Relaxed point defects in SiLi2S3 (Cmc21)

Each is one defect in a periodic cell, named by the atoms that it adds and removes. Nearby atoms may have rearranged, and its site needn't be the most stable one. Unless it was free, the lattice is the bulk crystal's, which may come from another functional.

P in place of one S atom (Li24PS35Si12, charge -1), loosely relaxed in r2SCAN+rVV10:
72
Lattice="-11.5714 0 0 -5.7857 10.0823 0 0 0 -11.9013" pbc="T T T"
S -11.456 0.955 -9.8
S -5.707 4.327 -9.776
S -11.589 7.687 -9.776
S -7.554 1.376 -9.623
S -9.819 4.679 -9.62
S -7.549 8.057 -9.614
S -4.043 1.264 -9.54
S -13.328 4.668 -9.539
S -15.605 7.99 -9.527
Si -5.783 2.267 -9.037
Li -1.862 2.287 -9.024
Si -11.56 5.626 -9.032
Li -7.683 5.708 -9.019
Si -5.787 8.988 -9.015
Li -13.521 9.12 -8.988
Li -3.83 5.695 -8.888
Li -9.647 9.024 -8.934
Li -9.608 2.393 -8.781
S -5.773 2.412 -6.82
S -11.545 5.764 -6.814
S -5.868 9.129 -6.835
S -1.789 2.043 -6.649
S -7.508 5.454 -6.613
S -13.316 8.777 -6.605
S -4.003 5.429 -6.517
S -9.805 8.774 -6.549
P -9.708 2.103 -6.387
Si -11.537 1.165 -6.081
Si -5.78 4.462 -6.059
Si -11.575 7.811 -6.061
Li -3.846 1.049 -6.002
Li -13.454 4.334 -6.011
Li -15.496 7.825 -6.042
Li -7.643 0.983 -5.922
Li -9.624 4.462 -5.947
Li -7.701 7.751 -5.934
S -11.796 0.89 -3.826
S -5.797 4.286 -3.839
S -11.602 7.684 -3.837
S -3.96 1.314 -3.602
Li -9.714 2.24 -3.644
S -13.317 4.663 -3.611
S -15.63 8.059 -3.636
S -7.46 1.235 -3.532
S -9.797 4.709 -3.545
S -7.564 7.912 -3.541
Si -5.729 2.238 -3.063
Si -11.571 5.638 -3.069
Li -3.872 5.714 -3.075
Si -5.839 8.976 -3.072
Li -13.517 9.009 -2.972
Li -9.646 9.038 -3.047
Li -1.916 2.368 -2.898
Li -7.674 5.62 -2.945
S -5.817 9.109 -0.851
S -9.856 2.028 -0.839
S -5.72 2.418 -0.845
S -11.616 5.784 -0.85
S -4.018 5.448 -0.664
S -9.845 8.771 -0.651
S -7.536 5.385 -0.576
S -13.358 8.801 -0.588
S -1.772 2.056 -0.533
Si -11.546 1.09 -0.119
Li -7.735 1.108 -0.135
Li -9.69 4.322 -0.123
Si -5.749 4.463 -0.089
Li -7.726 7.744 -0.084
Si -11.6 7.828 -0.088
Li -3.867 0.996 -0.005
Li -13.509 4.403 -0.014
Li -15.471 7.766 -0.005

P in place of one S atom (Li24PS35Si12, charge +1), loosely relaxed in r2SCAN+rVV10:
72
Lattice="-11.5714 0 0 -5.7857 10.0823 0 0 0 -11.9013" pbc="T T T"
P -0.7 0.629 -9.847
S -5.811 4.33 -9.772
S -11.711 7.678 -9.79
S -7.416 8.718 -9.839
S -7.52 1.271 -9.581
S -13.205 4.529 -9.609
S -9.717 4.868 -9.56
S -4.028 1.376 -9.51
S -15.473 7.946 -9.481
Li -9.599 2.475 -9.37
Si -5.818 2.283 -9.001
Li -3.765 5.528 -9.018
Si -11.557 5.643 -9.021
Li -9.833 9.094 -9.038
Li -7.64 5.64 -8.88
Si -5.51 9.024 -8.85
Li -13.448 9.099 -8.824
Li -2.06 2.41 -8.63
S -9.886 2.016 -6.882
S -5.877 2.411 -6.792
S -11.612 5.749 -6.812
S -9.761 8.703 -6.675
S -5.762 9.04 -6.711
S -3.989 5.328 -6.632
S -7.512 5.486 -6.543
S -13.267 8.831 -6.472
S -1.792 1.978 -6.321
Li -3.992 0.945 -6.024
Si -11.518 1.07 -6.041
Li -9.641 4.323 -6.021
Si -5.772 4.457 -6.039
Li -15.342 7.651 -6.025
Si -11.52 7.797 -6.044
Li -7.822 1.104 -5.942
Li -13.472 4.376 -5.926
Li -7.74 7.753 -5.821
S -11.323 0.916 -3.851
S -5.796 4.323 -3.827
S -11.47 7.649 -3.836
S -15.581 7.867 -3.667
S -4.152 1.263 -3.648
S -9.805 4.586 -3.587
S -13.317 4.66 -3.574
S -7.669 1.358 -3.537
S -7.542 8.107 -3.476
Li -1.886 2.218 -3.382
Li -13.477 9.012 -3.159
Si -5.862 2.268 -3.075
Si -11.544 5.601 -3.077
Si -5.673 8.949 -3.105
Li -7.708 5.694 -3.032
Li -3.855 5.604 -2.935
Li -9.679 9.113 -2.883
Li -9.642 2.388 -2.644
S -1.798 1.919 -0.918
S -5.833 2.429 -0.854
S -11.56 5.78 -0.863
S -5.523 9.121 -0.926
S -13.324 8.788 -0.729
S -3.973 5.375 -0.556
S -7.503 5.49 -0.606
Li -7.606 7.868 -0.519
S -9.826 8.818 -0.509
S -9.916 2.122 -0.173
Si -11.687 1.018 -0.128
Li -7.721 1.002 -0.065
Li -13.435 4.229 -0.131
Si -5.774 4.471 -0.093
Si -11.604 7.828 -0.107
Li -3.906 1.107 -0.025
Li -9.642 4.545 -0.024
Li -15.318 7.7 0

P in place of one S atom (Li24PS35Si12, charge +3), loosely relaxed in r2SCAN+rVV10:
72
Lattice="-11.5714 0 0 -5.7857 10.0823 0 0 0 -11.9013" pbc="T T T"
Li -15.338 7.857 -11.814
Li -9.606 4.484 -11.719
Li -9.587 2.293 -9.863
S -6.035 4.259 -9.884
S -11.629 7.575 -9.861
S -11.66 1.022 -9.786
S -13.33 4.585 -9.687
S -4.128 1.283 -9.602
S -7.601 1.129 -9.467
S -7.459 8.024 -9.471
S -15.531 8.121 -9.433
S -9.756 4.641 -9.306
Li -3.964 5.65 -9.305
Li -9.688 8.993 -9.154
Si -5.886 2.229 -9.086
Li -2.056 2.316 -9.133
Si -11.64 5.566 -9.061
Si -5.74 9.081 -9.034
Li -7.615 5.789 -8.67
Li -13.4 8.96 -8.719
S -5.897 2.469 -6.871
S -11.762 5.713 -6.857
Li -9.62 4.596 -6.82
S -4.141 5.532 -6.84
S -5.595 9.507 -6.816
S -2.154 2.196 -6.706
S -9.762 8.635 -6.737
S -13.24 8.787 -6.298
S -7.548 5.503 -6.217
Li -4.126 0.873 -6.113
Li -13.739 4.521 -6.058
Si -5.728 4.48 -6.064
Si -11.477 7.719 -6.062
Li -7.534 7.93 -6.067
Si -12.081 1.283 -6.015
Li -15.435 7.763 -6.012
Li -7.577 1.047 -5.896
P -10.367 2.111 -4.763
S -10.13 4.075 -3.934
S -5.421 4.255 -3.884
S -11.187 7.369 -3.887
S -11.948 1.004 -3.79
S -4.04 1.063 -3.693
S -13.576 4.713 -3.659
S -7.522 1.464 -3.559
S -7.484 8.126 -3.622
S -15.536 8.244 -3.647
Li -7.373 5.717 -3.515
Li -13.232 9.08 -3.264
Si -5.651 2.212 -3.114
Si -11.74 5.436 -3.147
Li -2.256 2.44 -2.948
Si -5.736 8.969 -2.95
Li -3.873 5.968 -2.829
Li -9.571 8.953 -2.83
Li -8.56 3.145 -2.195
S -7.621 5.219 -0.997
S -11.479 5.582 -0.973
S -5.652 2.354 -0.9
S -13.245 8.635 -0.853
S -5.74 9.134 -0.776
S -1.782 2.048 -0.666
S -4.141 5.518 -0.504
S -9.722 8.622 -0.521
S -9.779 2.09 -0.446
Li -13.552 4.398 -0.153
Si -5.857 4.394 -0.185
Si -11.539 7.688 -0.184
Si -11.602 1.13 -0.083
Li -7.612 0.823 0
Li -3.835 0.911 -0.037
Li -7.628 7.542 -0.002

P in place of one S atom (Li24PS35Si12, charge +2, atomic moments summing to 0.5 μB), relaxed in r2SCAN+rVV10:
72
Lattice="-11.5714 0 0 -5.7857 10.0823 0 0 0 -11.9013" pbc="T T T"
Li -7.666 0.841 -11.822
Li -7.634 7.683 -11.649
S -5.946 4.284 -9.852
S -11.698 7.606 -9.876
Li -9.557 2.4 -9.84
S -11.609 1.095 -9.714
S -4.083 1.319 -9.6
S -13.266 4.519 -9.631
S -9.691 4.801 -9.518
S -15.544 8.125 -9.502
S -7.582 1.188 -9.388
Li -3.867 5.654 -9.202
S -7.431 8.208 -9.209
Si -11.601 5.593 -9.093
Li -9.746 9.04 -9.121
Si -5.83 2.262 -9.042
Li -2.013 2.274 -8.871
Si -5.634 9.192 -8.894
Li -7.469 5.878 -8.803
Li -13.451 8.962 -8.761
Li -9.43 4.781 -7.158
S -11.673 5.705 -6.879
S -5.805 2.476 -6.842
S -4.002 5.461 -6.743
S -9.802 8.671 -6.715
S -16.764 9.643 -6.718
S -1.931 1.998 -6.467
S -7.43 5.62 -6.389
S -13.296 8.731 -6.369
Li -7.653 1.058 -6.157
Si -5.702 4.509 -6.07
Si -11.51 7.729 -6.073
Li -7.466 8.057 -6.148
Li -4.051 0.883 -5.995
Li -13.607 4.366 -6.048
Li -15.426 7.68 -5.86
Si -11.733 1.329 -5.678
P -10.127 2.995 -5.634
S -5.635 4.265 -3.866
S -11.33 7.423 -3.885
S -7.641 1.351 -3.752
S -10.019 4.138 -3.815
S -13.527 4.608 -3.655
S -7.575 8.051 -3.684
S -4.176 1.098 -3.601
S -11.693 0.964 -3.545
S -15.646 8.055 -3.507
Li -7.618 5.646 -3.34
Li -13.37 9.002 -3.316
Si -11.729 5.436 -3.176
Si -5.851 2.219 -3.128
Li -2.16 2.257 -2.976
Si -5.864 8.936 -2.962
Li -3.923 5.771 -2.849
Li -9.603 8.948 -2.84
Li -9.635 1.994 -2.716
S -11.472 5.619 -0.994
S -5.87 2.384 -0.915
S -13.243 8.693 -0.858
S -7.518 5.487 -0.821
S -5.822 9.102 -0.736
S -1.806 2.026 -0.618
S -4.035 5.408 -0.505
S -9.722 8.666 -0.491
S -9.8 2.043 -0.409
Si -5.843 4.444 -0.169
Si -11.543 7.729 -0.196
Li -3.943 0.993 -0.084
Li -13.474 4.344 -0.106
Si -11.64 1.089 -0.022
Li -9.526 4.463 -0.049
Li -15.383 7.808 -0.027

P in place of one S atom (Li48PS71Si24, atomic moments summing to 0.5 μB), relaxed in r2SCAN+rVV10:
144
Lattice="-11.5714 6.7215 -5.9507 11.5714 6.7215 -5.9507 0 -13.4431 -5.9507" pbc="T T T"
P 0.011 0.995 -15.73
S -1.769 -2.058 -15.496
S 1.763 -2.066 -15.496
Si -0.001 -1.102 -14.96
Si 0.001 5.667 -14.984
Li -3.875 -1.022 -14.916
Li 3.869 -1.023 -14.92
Li -1.972 2.47 -14.848
Li 1.969 2.467 -14.839
S -5.784 -4.306 -12.768
S 5.784 -4.308 -12.765
S 0 5.782 -12.767
S -0.006 -0.984 -12.727
S -1.761 -4.661 -12.537
S 1.757 -4.661 -12.534
S -7.548 -1.297 -12.536
S -4.029 -1.294 -12.53
S 4.025 -1.296 -12.533
S 7.543 -1.299 -12.536
S 1.759 2.046 -12.503
S -1.757 2.053 -12.512
S -1.76 8.79 -12.533
S 1.759 8.789 -12.53
Si -0.002 -5.62 -12.008
Si -5.789 -2.255 -12.009
Si 5.785 -2.257 -12.008
Si -0.002 1.072 -11.996
Si -0.001 7.832 -12.005
Li -7.702 -5.682 -11.948
Li -3.875 -5.687 -11.948
Li 3.871 -5.686 -11.947
Li 7.699 -5.684 -11.946
Li -1.929 -2.335 -11.926
Li 1.919 -2.332 -11.931
Li -3.878 1.035 -11.939
Li 3.881 1.03 -11.937
Li -1.907 4.396 -11.937
Li 1.905 4.393 -11.938
S -0.001 -5.773 -9.792
S -5.784 -2.407 -9.789
S 5.783 -2.407 -9.788
S -0.005 0.941 -9.781
S -5.783 4.317 -9.79
S 5.782 4.316 -9.79
S -0.002 7.67 -9.788
S -1.757 -8.785 -9.556
S 1.758 -8.783 -9.56
S -7.566 -5.4 -9.554
S -4.039 -5.426 -9.562
S 4.038 -5.423 -9.562
S 7.563 -5.402 -9.553
S -9.805 -1.994 -9.58
S 9.805 -1.99 -9.581
S -7.543 1.31 -9.564
S -4.027 1.303 -9.557
S 4.027 1.304 -9.555
S 7.543 1.31 -9.564
S -1.761 4.662 -9.557
S 1.758 4.66 -9.556
S -4.026 8.019 -9.563
S 4.027 8.021 -9.562
S -1.765 -2.069 -9.544
S 1.76 -2.067 -9.547
Li -3.872 -7.758 -8.971
Si 0.001 -7.822 -9.03
Li 3.871 -7.756 -8.971
Si -5.793 -4.457 -9.03
Si 5.792 -4.456 -9.03
Li -1.92 -4.404 -8.979
Li 1.918 -4.402 -8.98
Si -0.003 -1.109 -9.025
Li -7.682 -1.013 -8.969
Li -3.872 -1.03 -8.97
Li 3.87 -1.031 -8.972
Li 7.682 -1.012 -8.968
Li -9.648 2.339 -8.966
Si -5.785 2.266 -9.032
Li -1.914 2.328 -8.973
Li 1.91 2.325 -8.973
Si 5.785 2.266 -9.032
Li 9.65 2.337 -8.969
Si -0.001 5.619 -9.03
Li -7.707 5.687 -8.974
Li -3.871 5.69 -8.967
Li 3.87 5.69 -8.97
Li 7.707 5.687 -8.974
Si -5.785 8.981 -9.036
Li -1.919 9.046 -8.971
Li 1.918 9.042 -8.968
Si 5.784 8.981 -9.033
S 0.001 -7.663 -6.813
S -5.785 -4.308 -6.812
S 5.784 -4.307 -6.812
S -0.002 -0.951 -6.814
S -5.788 2.415 -6.815
S 5.786 2.416 -6.815
S -0.002 5.772 -6.813
S -1.762 -11.392 -6.594
S 1.761 -11.393 -6.606
S -1.762 -4.659 -6.598
S 1.761 -4.658 -6.599
S -7.554 -1.304 -6.588
S -4.036 -1.293 -6.588
S 4.034 -1.292 -6.59
S 7.552 -1.304 -6.587
S -1.76 2.063 -6.59
S 1.756 2.062 -6.588
S -7.547 5.426 -6.585
S -4.028 5.423 -6.582
S 4.025 5.425 -6.585
S 7.544 5.426 -6.586
Si 0.001 -12.374 -6.075
Si 0 -5.607 -6.064
Si -5.791 -2.256 -6.057
Si 5.788 -2.255 -6.057
Si -0.003 1.1 -6.059
Si -5.789 4.465 -6.056
Si 5.786 4.467 -6.057
Li -1.91 -9.055 -6.011
Li 1.91 -9.06 -6.01
Li -3.869 -5.687 -5.997
Li 3.867 -5.686 -5.997
Li -1.923 -2.327 -6.02
Li 1.92 -2.326 -6.023
Li -7.702 1.033 -5.997
Li -3.872 1.039 -5.999
Li 3.871 1.039 -6.001
Li 7.7 1.034 -5.998
Li -9.668 4.405 -5.989
Li -1.916 4.394 -5.992
Li 1.913 4.395 -5.997
Li 9.663 4.405 -5.989
S 0.003 -5.731 -3.842
S -0.002 0.941 -3.849
S -5.789 4.312 -3.838
S 5.786 4.312 -3.839
S -1.765 -2.07 -3.647
S 1.765 -2.071 -3.65
S -4.031 1.299 -3.615
S 4.031 1.298 -3.617
Si 0 -1.123 -3.113
Li -1.916 2.32 -3.031
Li 1.916 2.32 -3.041
S -0.001 -0.971 -0.917
